Relaxed point defects in ZnAl2GeN4 (I-42m)

Each is one defect in a periodic cell, named by the atoms that it adds and removes. Nearby atoms may have rearranged, and its site needn't be the most stable one. Unless it was free, the lattice is the bulk crystal's, which may come from another functional.

V in place of one Ge atom (Al20Ge9N40VZn10, charge +1), relaxed in r2SCAN:
80
Lattice="-4.4616 0 8.7248 -8.9233 4.4616 0 -6.6925 -6.6925 -4.3624" pbc="T T T"
N -7.873 -5.512 -3.22
N -9.967 -3.416 -3.218
Al -11.153 -4.46 -2.187
Al -6.708 -4.449 -2.194
Al -13.372 -2.247 -2.192
Al -8.922 -2.228 -2.185
Al -11.154 -0.002 -2.182
N -7.74 1.189 -1.152
N -10.109 -5.646 -1.145
N -12.2 -3.277 -1.144
N -7.737 -3.278 -1.145
N -14.596 -1.211 -1.12
N -10.105 -1.184 -1.149
N -5.643 -1.184 -1.149
N -12.207 1.177 -1.145
Zn -8.934 -4.451 -0.028
V -15.616 -2.232 -0.003
Ge -11.143 -2.231 -0.003
Ge -6.692 -2.223 -0.002
Zn -13.37 0.012 0.02
Zn -8.922 0.001 -0.009
Zn -4.465 -0.001 -0.002
Ge -11.155 2.231 -0.002
Ge -6.693 2.228 -0.003
N -14.594 -3.251 1.114
N -10.098 -3.288 1.141
N -5.642 -3.278 1.14
N -16.635 -1.213 1.114
N -12.196 -1.186 1.142
N -7.742 -1.184 1.143
N -3.275 -1.183 1.148
N -10.104 1.188 1.147
N -5.645 1.186 1.145
N -7.742 3.281 1.145
Al -11.154 -4.464 2.176
Al -17.861 -2.248 2.186
Al -13.369 -2.216 2.188
Al -8.921 -2.233 2.178
Al -4.462 -2.226 2.181
Al -15.597 0.012 2.187
Al -11.146 0 2.181
Al -6.694 -0.004 2.173
Al -2.244 0.016 2.168
Al -8.907 2.216 2.169
N -9.967 -5.512 3.207
N -16.798 -3.412 3.211
N -12.34 -3.416 3.208
N -7.876 -3.426 3.208
N -9.97 -1.053 3.213
N -14.43 -1.048 3.211
N -5.512 -1.046 3.212
N -12.334 1.049 3.213
N -7.877 1.045 3.216
N -9.945 3.441 3.241
Zn -6.68 2.215 4.334
Ge -13.387 -4.461 4.356
Ge -8.923 -4.465 4.359
Zn -15.613 -2.232 4.364
Zn -11.153 -2.231 4.361
Zn -6.694 -2.233 4.355
Ge -13.382 0.001 4.365
Ge -8.923 -0.01 4.359
Ge -4.471 -0.001 4.359
Zn -11.168 2.214 4.381
N -9.971 -3.423 5.508
N -16.803 -1.052 5.51
N -7.876 -1.053 5.504
N -12.335 -1.049 5.505
N -14.437 1.044 5.503
N -9.971 1.044 5.501
N -5.518 1.053 5.504
N -12.341 3.414 5.501
Al -8.924 -2.233 6.54
Al -11.155 -0.003 6.543
Al -6.698 -0.002 6.539
Al -13.393 2.228 6.54
Al -8.94 2.217 6.548
N -5.651 -1.185 7.574
N -7.743 1.188 7.571
Zn -4.464 -0.005 8.712

V in place of one Ge atom (Al20Ge9N40VZn10, charge -1, atomic moments summing to 1.8 μB), relaxed in r2SCAN:
80
Lattice="-4.4616 0 8.7248 -8.9233 4.4616 0 -6.6925 -6.6925 -4.3624" pbc="T T T"
N -7.883 -5.507 -3.219
N -9.973 -3.418 -3.222
Al -11.154 -4.464 -2.184
Al -6.681 -4.462 -2.194
Al -13.384 -2.221 -2.199
Al -8.926 -2.237 -2.187
Al -11.157 -0.002 -2.19
N -10.109 -5.649 -1.156
N -12.2 -3.28 -1.157
N -7.743 -3.279 -1.156
N -10.112 -1.191 -1.157
N -5.651 -1.189 -1.152
N -14.527 -1.145 -1.224
N -12.199 1.185 -1.159
N -7.74 1.177 -1.151
Zn -8.907 -4.483 0.008
Zn -13.4 -4.444 0.01
V -15.615 -2.231 -0.001
Ge -11.163 -2.233 -0.003
Ge -6.694 -2.243 -0.005
Zn -13.407 -0.02 -0.024
Zn -8.924 -0.013 -0.016
Zn -4.468 -0.01 -0.002
Ge -11.157 2.224 -0.007
Ge -6.691 2.223 -0.002
Zn -8.926 4.457 0.016
N -10.111 -3.275 1.143
N -5.646 -3.28 1.148
N -12.203 -1.182 1.145
N -7.738 -1.187 1.141
N -3.296 -1.194 1.127
N -10.105 1.161 1.119
N -5.644 1.175 1.145
N -7.734 3.265 1.138
N -14.528 -3.319 1.211
N -16.705 -1.143 1.214
Al -11.154 -4.46 2.184
Al -17.848 -2.219 2.193
Al -13.384 -2.24 2.186
Al -8.927 -2.229 2.178
Al -4.462 -2.235 2.177
Al -15.629 0.002 2.189
Al -11.157 0.002 2.172
Al -6.692 -0.004 2.18
Al -2.231 -0.017 2.17
Al -8.936 2.227 2.168
N -10.011 3.369 3.144
N -9.988 -5.506 3.236
N -16.805 -3.428 3.218
N -12.323 -3.412 3.231
N -7.876 -3.389 3.23
N -14.424 -1.039 3.218
N -9.97 -1.037 3.21
N -5.504 -1.047 3.215
N -12.339 1.045 3.214
N -7.873 1.044 3.207
Zn -15.61 -2.237 4.339
Zn -11.134 2.25 4.346
Ge -13.382 -4.465 4.359
Ge -8.922 -4.454 4.361
Zn -11.151 -2.22 4.358
Zn -6.69 -2.22 4.365
Ge -13.383 0.004 4.361
Ge -8.922 0.009 4.359
Ge -4.452 0.001 4.363
N -9.968 -3.392 5.492
N -16.778 -1.048 5.481
N -12.34 -1.047 5.509
N -7.873 -1.038 5.51
N -9.971 1.043 5.512
N -5.503 1.045 5.508
N -14.429 1.051 5.51
N -12.335 3.413 5.514
Al -8.922 -2.229 6.538
Al -11.155 -0.002 6.539
Al -6.688 0.005 6.546
Al -13.382 2.232 6.543
Al -8.911 2.227 6.549
N -5.643 -1.186 7.578
N -7.74 1.165 7.594

V in place of one Ge atom (Al20Ge9N40VZn10, atomic moments summing to 0.9 μB), loosely relaxed in r2SCAN:
80
Lattice="-4.4616 0 8.7248 -8.9233 4.4616 0 -6.6925 -6.6925 -4.3624" pbc="T T T"
N -7.877 -5.512 -3.224
N -9.968 -3.42 -3.22
Al -11.152 -4.466 -2.185
Al -6.693 -4.46 -2.197
Al -13.375 -2.239 -2.198
Al -8.92 -2.237 -2.187
Al -11.152 -0.007 -2.188
N -12.198 -3.282 -1.15
N -7.737 -3.283 -1.15
N -14.568 -1.191 -1.186
N -10.105 -1.192 -1.153
N -5.645 -1.19 -1.152
N -12.205 1.172 -1.151
N -7.737 1.179 -1.152
N -10.105 -5.65 -1.149
Zn -13.395 -4.453 -0.006
Zn -8.907 -4.479 -0.007
V -15.613 -2.234 -0.007
Ge -11.147 -2.239 -0.004
Ge -6.689 -2.237 -0.003
Zn -13.393 -0.018 -0.004
Zn -8.919 -0.009 -0.013
Zn -4.464 -0.009 -0.003
Ge -11.155 2.222 -0.006
Ge -6.688 2.222 -0.003
Zn -8.924 4.451 0.001
N -10.096 -3.29 1.14
N -5.639 -3.284 1.143
N -12.195 -1.19 1.141
N -7.736 -1.189 1.142
N -3.283 -1.192 1.136
N -10.103 1.17 1.131
N -5.642 1.176 1.145
N -7.735 3.268 1.138
N -14.569 -3.277 1.176
N -16.655 -1.193 1.178
Al -11.151 -4.466 2.179
Al -17.851 -2.237 2.189
Al -13.374 -2.23 2.187
Al -8.919 -2.235 2.178
Al -4.458 -2.233 2.178
Al -15.609 0.003 2.189
Al -11.15 -0.002 2.175
Al -6.691 -0.006 2.178
Al -2.236 -0.002 2.167
Al -8.919 2.219 2.166
N -9.976 -5.514 3.22
N -16.799 -3.423 3.216
N -12.33 -3.419 3.218
N -7.873 -3.412 3.219
N -9.969 -1.05 3.209
N -14.421 -1.044 3.217
N -5.506 -1.05 3.213
N -12.328 1.049 3.216
N -7.874 1.042 3.212
N -9.966 3.412 3.178
Ge -13.384 -4.467 4.356
Ge -8.921 -4.465 4.359
Zn -15.607 -2.237 4.351
Zn -11.151 -2.23 4.358
Zn -6.69 -2.232 4.359
Ge -13.377 0.001 4.364
Ge -8.921 -0.005 4.358
Ge -4.462 0 4.36
Zn -11.141 2.241 4.361
N -9.968 -3.412 5.498
N -16.787 -1.054 5.494
N -12.333 -1.051 5.507
N -7.874 -1.051 5.506
N -14.43 1.044 5.506
N -9.97 1.042 5.503
N -5.514 1.05 5.504
N -12.338 3.412 5.506
Al -8.922 -2.237 6.538
Al -11.151 -0.004 6.54
Al -6.693 -0.004 6.541
Al -13.384 2.227 6.54
Al -8.925 2.219 6.548
N -5.647 -1.191 7.574
N -7.74 1.173 7.58

V in place of one Ge atom (Al20Ge9N40VZn10, charge +1), loosely relaxed in HSE06:
80
Lattice="-4.4616 0 8.7248 -8.9233 4.4616 0 -6.6925 -6.6925 -4.3624" pbc="T T T"
N -7.879 -5.505 -3.222
N -9.964 -3.421 -3.22
Al -11.155 -4.462 -2.19
Al -6.708 -4.45 -2.194
Al -13.372 -2.248 -2.191
Al -8.923 -2.228 -2.186
Al -11.154 -0.002 -2.181
N -10.114 -5.651 -1.146
N -12.195 -3.274 -1.144
N -7.733 -3.274 -1.146
N -14.607 -1.222 -1.111
N -10.109 -1.188 -1.146
N -5.648 -1.188 -1.147
N -12.203 1.179 -1.141
N -7.734 1.19 -1.149
Zn -8.935 -4.45 -0.032
V -15.615 -2.23 -0.005
Ge -11.144 -2.232 -0.004
Ge -6.691 -2.226 -0.003
Zn -13.368 0.011 0.025
Zn -8.921 0.001 -0.004
Zn -4.463 -0.001 -0.004
Ge -11.154 2.23 -0.002
Ge -6.693 2.23 -0.006
N -10.102 -3.284 1.137
N -5.648 -3.274 1.141
N -14.607 -3.237 1.105
N -16.622 -1.225 1.105
N -12.189 -1.191 1.142
N -7.734 -1.189 1.142
N -3.267 -1.186 1.148
N -10.109 1.194 1.149
N -5.652 1.19 1.14
N -7.737 3.277 1.144
Al -11.155 -4.463 2.173
Al -17.861 -2.248 2.184
Al -13.369 -2.214 2.187
Al -8.919 -2.234 2.176
Al -4.459 -2.227 2.182
Al -15.598 0.012 2.188
Al -11.147 0 2.184
Al -6.693 -0.003 2.177
Al -2.243 0.017 2.17
Al -8.908 2.219 2.169
N -9.963 -5.508 3.205
N -16.802 -3.414 3.211
N -12.346 -3.42 3.206
N -7.88 -3.43 3.21
N -9.964 -1.05 3.213
N -14.427 -1.045 3.212
N -5.508 -1.045 3.214
N -12.337 1.046 3.218
N -7.885 1.041 3.218
N -9.931 3.454 3.251
Zn -6.681 2.216 4.331
Ge -13.388 -4.459 4.354
Ge -8.923 -4.468 4.357
Zn -15.614 -2.231 4.366
Zn -11.151 -2.234 4.359
Zn -6.694 -2.234 4.359
Ge -13.383 0 4.364
Ge -8.924 -0.011 4.359
Ge -4.472 0 4.357
Zn -11.169 2.218 4.385
N -9.965 -3.43 5.507
N -7.883 -1.05 5.504
N -16.809 -1.047 5.511
N -12.339 -1.047 5.501
N -14.43 1.039 5.504
N -9.965 1.042 5.499
N -5.514 1.048 5.502
N -12.349 3.421 5.501
Al -8.925 -2.235 6.543
Al -11.155 -0.004 6.541
Al -6.699 -0.003 6.537
Al -13.393 2.227 6.543
Al -8.941 2.218 6.548
N -5.656 -1.189 7.576
N -7.738 1.194 7.57
Zn -4.465 -0.003 8.712

V in place of one Ge atom (Al20Ge9N40VZn10, atomic moments summing to 0.9 μB), relaxed in HSE06:
80
Lattice="-4.4616 0 8.7248 -8.9233 4.4616 0 -6.6925 -6.6925 -4.3624" pbc="T T T"
N -7.884 -5.506 -3.225
N -9.963 -3.425 -3.224
Al -11.151 -4.466 -2.186
Al -6.693 -4.461 -2.196
Al -13.377 -2.238 -2.196
Al -8.921 -2.238 -2.186
Al -11.153 -0.008 -2.187
N -14.581 -1.202 -1.18
N -10.11 -1.196 -1.151
N -7.731 1.181 -1.151
N -10.11 -5.655 -1.149
N -12.195 -3.279 -1.15
N -7.733 -3.281 -1.149
N -5.65 -1.195 -1.15
N -12.203 1.174 -1.149
Zn -8.908 -4.481 -0.006
V -15.613 -2.234 -0.004
Ge -11.149 -2.239 -0.005
Ge -6.69 -2.238 -0.005
Zn -13.394 -0.02 -0.004
Zn -8.92 -0.01 -0.01
Zn -4.463 -0.008 -0.004
Ge -11.157 2.221 -0.007
Ge -6.691 2.222 -0.004
Zn -8.926 4.455 0
N -10.102 -3.286 1.137
N -5.645 -3.28 1.141
N -12.19 -1.195 1.14
N -7.73 -1.194 1.141
N -3.277 -1.196 1.134
N -10.107 1.176 1.13
N -5.648 1.182 1.143
N -7.731 3.264 1.137
N -14.579 -3.266 1.168
N -16.645 -1.204 1.172
Al -11.152 -4.466 2.181
Al -17.849 -2.237 2.188
Al -13.376 -2.23 2.185
Al -8.919 -2.237 2.177
Al -4.457 -2.235 2.177
Al -15.609 0.001 2.188
Al -11.149 -0.002 2.175
Al -6.69 -0.006 2.179
Al -2.234 -0.003 2.168
Al -8.92 2.22 2.167
N -9.97 -5.51 3.221
N -16.804 -3.428 3.218
N -12.334 -3.419 3.218
N -7.876 -3.416 3.22
N -14.415 -1.04 3.219
N -9.962 -1.045 3.21
N -5.501 -1.048 3.215
N -12.331 1.046 3.217
N -7.88 1.038 3.213
N -9.954 3.424 3.184
Ge -13.383 -4.464 4.352
Ge -8.921 -4.463 4.357
Zn -15.609 -2.235 4.351
Zn -11.147 -2.231 4.357
Zn -6.689 -2.233 4.363
Ge -13.376 0.002 4.363
Ge -8.921 -0.004 4.359
Ge -4.462 -0.001 4.359
Zn -11.139 2.242 4.361
Zn -6.703 2.238 4.356
N -9.963 -3.418 5.498
N -16.795 -1.049 5.493
N -12.338 -1.049 5.503
N -7.879 -1.045 5.506
N -14.423 1.039 5.508
N -9.964 1.039 5.503
N -5.507 1.045 5.502
N -12.342 3.417 5.505
Al -8.922 -2.236 6.539
Al -11.151 -0.006 6.538
Al -6.693 -0.001 6.541
Al -13.384 2.227 6.543
Al -8.923 2.223 6.547
N -5.653 -1.194 7.576
N -7.737 1.179 7.582

Ti in place of one Al atom (Al19Ge10N40TiZn10, charge -1, atomic moments summing to 1.5 μB), loosely relaxed in r2SCAN:
80
Lattice="-4.4616 0 8.7248 -8.9233 4.4616 0 -6.6925 -6.6925 -4.3624" pbc="T T T"
N -7.962 -5.621 -3.291
N -9.971 -3.416 -3.221
Al -11.128 -4.474 -2.181
Ti -6.657 -4.454 -2.182
Al -13.353 -2.265 -2.181
Al -8.956 -2.208 -2.179
Al -11.174 0.013 -2.187
N -5.647 -1.174 -1.151
N -7.743 1.176 -1.152
N -10.095 -5.657 -1.138
N -12.166 -3.303 -1.142
N -7.838 -3.169 -1.07
N -14.47 -1.305 -1.064
N -10.137 -1.154 -1.145
N -12.21 1.195 -1.15
Zn -13.37 -4.457 0.013
Zn -8.92 -4.455 0.004
Ge -15.598 -2.275 0.02
Ge -11.149 -2.228 0.006
Ge -6.71 -2.2 0.013
Zn -13.385 -0.004 0
Zn -8.93 0.002 0.002
Zn -4.462 -0.008 0.001
Ge -11.157 2.231 -0.001
Ge -6.691 2.219 -0.003
N -5.65 -3.278 1.133
N -16.657 -1.2 1.139
N -3.302 -1.211 1.147
N -10.108 1.19 1.148
N -5.633 1.184 1.149
N -7.731 3.268 1.141
N -14.564 -3.318 1.186
N -10.105 -3.269 1.164
N -12.199 -1.19 1.161
N -7.737 -1.14 1.178
Al -11.144 -4.457 2.193
Al -17.844 -2.234 2.179
Al -13.382 -2.248 2.19
Al -8.913 -2.216 2.183
Al -4.479 -2.24 2.177
Al -15.607 -0.009 2.156
Al -11.156 0.007 2.179
Al -6.685 0.021 2.196
Al -2.249 -0.034 2.178
Al -8.92 2.236 2.181
N -9.959 -5.508 3.213
N -16.805 -3.424 3.214
N -12.337 -3.426 3.226
N -7.842 -3.412 3.178
N -14.434 -1.055 3.205
N -9.966 -1.025 3.205
N -5.503 -1.04 3.218
N -12.35 1.045 3.211
N -7.867 1.068 3.226
N -9.976 3.398 3.22
Ge -8.897 -4.443 4.338
Zn -11.153 -2.217 4.345
Zn -6.693 -2.224 4.348
Ge -13.399 -4.49 4.358
Zn -15.616 -2.239 4.353
Ge -13.397 -0.002 4.355
Ge -8.92 0.01 4.359
Ge -4.454 -0.001 4.37
Zn -11.163 2.223 4.359
N -9.864 -3.298 5.409
N -16.798 -1.051 5.501
N -12.352 -1.045 5.5
N -7.848 -1.018 5.497
N -14.442 1.048 5.501
N -9.986 1.04 5.503
N -5.492 1.051 5.517
N -12.337 3.406 5.515
Al -8.901 -2.19 6.533
Al -11.164 -0.009 6.536
Al -6.681 0.01 6.546
Al -13.39 2.222 6.539
Al -8.937 2.208 6.549
N -5.647 -1.197 7.565
N -7.764 1.167 7.563
Zn -13.382 4.453 8.713

Ti in place of one Al atom (Al19Ge10N40TiZn10, atomic moments summing to 0.9 μB), relaxed in r2SCAN:
80
Lattice="-4.4616 0 8.7248 -8.9233 4.4616 0 -6.6925 -6.6925 -4.3624" pbc="T T T"
N -7.929 -5.568 -3.287
N -9.972 -3.413 -3.217
Al -11.141 -4.469 -2.181
Ti -6.671 -4.465 -2.181
Al -13.359 -2.253 -2.177
Al -8.943 -2.22 -2.175
Al -11.163 0.006 -2.185
N -5.644 -1.181 -1.152
N -12.206 1.192 -1.154
N -10.1 -5.654 -1.144
N -12.18 -3.293 -1.139
N -7.797 -3.22 -1.071
N -14.508 -1.253 -1.071
N -10.123 -1.17 -1.142
N -7.74 1.182 -1.148
Zn -13.374 -4.465 0.009
Zn -8.937 -4.47 0.021
Ge -15.614 -2.272 0.025
Ge -11.153 -2.228 0.007
Ge -6.696 -2.194 0.022
Zn -13.368 0.012 0.014
Zn -8.927 0.006 -0.001
Zn -4.462 -0.004 0
Ge -11.155 2.233 -0.004
Ge -6.69 2.224 0.001
N -5.641 -3.27 1.139
N -16.66 -1.198 1.146
N -3.288 -1.197 1.143
N -10.107 1.19 1.145
N -5.637 1.183 1.148
N -7.732 3.276 1.148
N -14.564 -3.306 1.171
N -10.109 -3.274 1.159
N -12.199 -1.184 1.156
N -7.741 -1.151 1.169
Al -11.151 -4.462 2.189
Al -17.845 -2.239 2.181
Al -13.384 -2.237 2.182
Al -8.918 -2.22 2.179
Al -4.466 -2.232 2.183
Al -15.604 -0.005 2.161
Al -11.153 0.007 2.179
Al -6.687 0.016 2.194
Al -2.242 -0.02 2.176
Al -8.922 2.234 2.182
N -9.959 -5.511 3.212
N -16.802 -3.423 3.216
N -12.344 -3.42 3.219
N -7.85 -3.41 3.182
N -14.433 -1.051 3.209
N -9.969 -1.037 3.209
N -5.504 -1.042 3.217
N -12.344 1.045 3.215
N -7.873 1.06 3.223
N -9.976 3.408 3.217
Ge -13.415 -4.469 4.343
Ge -8.883 -4.46 4.33
Zn -11.162 -2.213 4.341
Zn -6.689 -2.228 4.349
Zn -15.614 -2.237 4.353
Ge -13.39 -0.003 4.359
Ge -8.923 0.005 4.358
Ge -4.456 -0.003 4.367
Zn -11.162 2.223 4.36
N -9.906 -3.355 5.426
N -16.795 -1.054 5.505
N -12.346 -1.051 5.508
N -7.86 -1.034 5.495
N -14.437 1.045 5.502
N -9.982 1.04 5.503
N -5.497 1.046 5.514
N -12.335 3.408 5.51
Al -8.909 -2.207 6.531
Al -11.161 -0.005 6.54
Al -6.687 0.002 6.54
Al -13.385 2.223 6.537
Al -8.937 2.214 6.542
N -5.644 -1.192 7.568
N -7.759 1.17 7.56
Zn -13.372 4.442 8.704

Ti in place of one Al atom (Al39Ge20N80TiZn20, charge +1), relaxed in r2SCAN:
160
Lattice="8.9233 4.4616 -8.7248 4.4616 -8.9233 -8.7248 -4.4616 8.9233 -8.7248" pbc="T T T"
N 7.877 3.412 -22.96
Zn 6.685 2.221 -21.812
Ge 8.908 4.429 -21.783
Zn 6.67 6.676 -21.788
N 7.875 1.048 -20.667
N 5.511 3.414 -20.669
N 7.875 5.508 -20.665
N 5.51 7.876 -20.668
Al 6.692 0.001 -19.632
Al 4.47 2.226 -19.638
Al 8.918 2.223 -19.623
Al 6.686 4.458 -19.623
Al 4.46 6.692 -19.629
N 7.739 -1.183 -18.597
N 5.646 1.183 -18.596
N 10.108 1.182 -18.594
N 3.289 3.28 -18.601
N 7.739 3.278 -18.595
N 5.645 5.647 -18.596
N 5.646 10.108 -18.598
Ge 11.122 -2.215 -17.477
Zn 4.473 -0.005 -17.452
Zn 8.913 0.006 -17.457
Ge 2.263 2.214 -17.476
Zn 4.465 8.922 -17.453
Ge 6.691 2.231 -17.448
Zn 4.468 4.465 -17.445
Ge 6.694 6.694 -17.449
N 7.742 -3.28 -16.304
N 12.173 -3.296 -16.324
N 1.185 -1.183 -16.302
N 5.648 -1.186 -16.302
N 10.104 -1.183 -16.303
N 3.281 1.184 -16.301
N 7.739 1.185 -16.303
N 1.212 3.296 -16.323
N 5.646 3.28 -16.302
N 7.74 5.648 -16.304
N 3.286 5.655 -16.304
N 5.65 7.744 -16.305
N 3.279 10.106 -16.305
Al 11.128 -4.491 -15.257
Al 4.47 -2.239 -15.27
Al 8.915 -2.232 -15.267
Al 2.26 -0.027 -15.279
Al 6.694 0 -15.269
Al 11.125 0.027 -15.28
Ti 0 2.231 -15.267
Al 4.471 2.232 -15.266
Al 8.916 2.238 -15.27
Al 2.258 4.491 -15.257
Al 6.694 4.466 -15.269
Al 4.471 6.701 -15.267
Al 2.232 8.923 -15.269
Al 4.464 11.145 -15.271
N 5.513 -3.418 -14.234
N 9.971 -3.415 -14.235
N 3.423 -1.056 -14.231
N 7.876 -1.047 -14.233
N 1.066 1.019 -14.211
N 5.509 1.045 -14.233
N 9.962 1.055 -14.231
N -1.065 3.444 -14.212
N 3.416 3.417 -14.235
N 7.874 3.418 -14.233
N 1.047 5.511 -14.235
N 5.51 5.512 -14.232
N 3.417 7.879 -14.235
N 1.045 9.968 -14.236
N 5.512 9.971 -14.234
Ge 4.465 -4.463 -13.088
Ge 8.918 -4.465 -13.084
Zn 2.235 -2.239 -13.086
Zn 6.691 -2.232 -13.088
Ge 4.467 -0.003 -13.087
Ge 8.919 0.002 -13.087
Zn 2.258 2.249 -13.064
Zn 6.693 2.232 -13.091
Ge 0.017 4.494 -13.058
Ge 4.469 4.466 -13.084
Zn 2.238 6.703 -13.085
Zn 6.695 6.698 -13.086
Ge -0.001 8.922 -13.089
Ge 4.463 8.925 -13.088
N 5.511 -5.51 -11.939
N 3.419 -3.415 -11.94
N 7.876 -3.415 -11.94
N 1.05 -1.057 -11.934
N 5.51 -1.048 -11.94
N 3.414 1.046 -11.943
N 7.875 1.047 -11.941
N 1.049 3.415 -11.94
N 5.51 3.414 -11.941
N -1.049 5.519 -11.934
N 3.413 5.509 -11.944
N 7.876 5.51 -11.939
N 1.048 7.877 -11.942
N 5.509 7.878 -11.941
N -1.047 9.97 -11.942
Al 4.463 -6.693 -10.913
Al 2.229 -4.455 -10.913
Al 6.693 -4.461 -10.908
Al 4.462 -2.23 -10.907
Al 2.233 0 -10.902
Al 6.693 0 -10.907
Al 0.001 2.23 -10.899
Al 4.464 2.231 -10.905
Al 8.923 2.229 -10.909
Al -2.232 4.462 -10.903
Al 2.238 4.465 -10.899
Al 6.693 4.461 -10.91
Al 0.006 6.701 -10.898
Al 4.454 6.697 -10.914
Al -2.227 8.918 -10.913
N 5.645 -7.741 -9.87
N 3.278 -5.645 -9.872
N 5.646 -3.281 -9.867
N 3.28 -1.183 -9.871
N 7.739 -1.183 -9.873
N 1.183 1.183 -9.874
N 5.646 1.183 -9.872
N -1.184 3.278 -9.875
N 3.278 3.275 -9.873
N 7.738 3.279 -9.87
N 1.185 5.646 -9.871
N 5.636 5.643 -9.878
N -1.183 7.743 -9.868
Zn 4.444 -4.441 -8.747
Ge 2.228 -2.225 -8.728
Ge 6.694 -2.227 -8.725
Zn -0.002 0.002 -8.724
Zn 4.461 0.003 -8.722
Ge 2.23 2.23 -8.725
Ge 6.691 2.225 -8.725
Zn 0 4.461 -8.727
Zn 4.456 4.455 -8.725
Ge -2.227 6.688 -8.728
Ge 2.233 6.692 -8.724
Zn -4.448 8.897 -8.748
N 3.277 -3.279 -7.577
N 1.183 -1.184 -7.58
N 5.646 -1.183 -7.579
N 3.274 1.181 -7.579
N 1.184 3.278 -7.581
N 5.639 3.269 -7.581
N -1.182 5.646 -7.58
Al 4.46 -2.222 -6.546
Al 2.227 0 -6.543
Al 0.001 2.232 -6.544
Al 4.454 2.223 -6.543
Al -2.227 4.462 -6.544
Al 2.231 4.459 -6.546
N 3.412 -1.048 -5.509
N 1.046 1.048 -5.509
N -1.045 3.416 -5.509
N 3.416 3.414 -5.51
Zn 2.226 -2.223 -4.36
Ge -0.002 0.002 -4.364
Zn 2.232 2.23 -4.367
N 1.044 -1.045 -3.215

Ti in place of one Al atom (Al19Ge10N40TiZn10, atomic moments summing to 0.9 μB), loosely relaxed in HSE06:
80
Lattice="-4.4616 0 8.7248 -8.9233 4.4616 0 -6.6925 -6.6925 -4.3624" pbc="T T T"
N -7.947 -5.574 -3.279
N -9.962 -3.421 -3.216
Al -11.143 -4.471 -2.182
Ti -6.687 -4.461 -2.186
Al -13.356 -2.261 -2.181
Al -8.949 -2.204 -2.179
Al -11.161 0.009 -2.184
N -10.104 -5.658 -1.144
N -12.172 -3.29 -1.138
N -7.8 -3.203 -1.088
N -14.509 -1.264 -1.09
N -10.131 -1.17 -1.137
N -5.649 -1.184 -1.15
N -12.201 1.193 -1.149
N -7.735 1.184 -1.147
Zn -13.375 -4.462 0.007
Zn -8.932 -4.467 0.015
Ge -15.609 -2.267 0.016
Ge -11.152 -2.229 0.008
Ge -6.697 -2.199 0.014
Zn -13.372 0 0.008
Zn -8.925 0.005 0.003
Zn -4.463 -0.004 -0.001
Ge -11.155 2.23 -0.003
Ge -6.691 2.226 -0.004
N -5.653 -3.273 1.133
N -16.651 -1.2 1.14
N -3.29 -1.207 1.139
N -10.113 1.192 1.143
N -5.643 1.189 1.143
N -7.73 3.27 1.14
N -14.567 -3.295 1.166
N -10.107 -3.266 1.157
N -12.193 -1.192 1.158
N -7.73 -1.161 1.163
Al -11.147 -4.459 2.186
Al -17.844 -2.233 2.181
Al -13.382 -2.24 2.188
Al -8.915 -2.219 2.183
Al -4.471 -2.238 2.178
Al -15.605 -0.008 2.167
Al -11.153 0.007 2.183
Al -6.686 0.016 2.192
Al -2.252 -0.032 2.178
Al -8.922 2.233 2.178
N -9.957 -5.502 3.219
N -16.805 -3.423 3.216
N -12.339 -3.427 3.227
N -7.852 -3.413 3.19
N -14.426 -1.048 3.215
N -9.961 -1.029 3.212
N -5.498 -1.038 3.216
N -12.35 1.042 3.216
N -7.876 1.057 3.221
N -9.97 3.41 3.218
Ge -13.416 -4.472 4.339
Ge -8.885 -4.454 4.333
Zn -11.15 -2.215 4.346
Zn -15.615 -2.236 4.356
Zn -6.687 -2.224 4.355
Ge -13.389 -0.001 4.358
Ge -8.919 0.01 4.358
Ge -4.456 -0.001 4.366
Zn -11.161 2.225 4.36
N -9.889 -3.353 5.442
N -16.802 -1.044 5.505
N -12.347 -1.044 5.501
N -7.862 -1.024 5.496
N -14.43 1.043 5.502
N -9.974 1.038 5.501
N -5.491 1.045 5.511
N -12.34 3.416 5.511
Al -8.899 -2.2 6.537
Al -11.159 -0.003 6.538
Al -6.685 0.006 6.539
Al -13.385 2.225 6.541
Al -8.934 2.22 6.541
N -5.653 -1.196 7.569
N -7.755 1.175 7.562
Zn -13.38 4.446 8.706
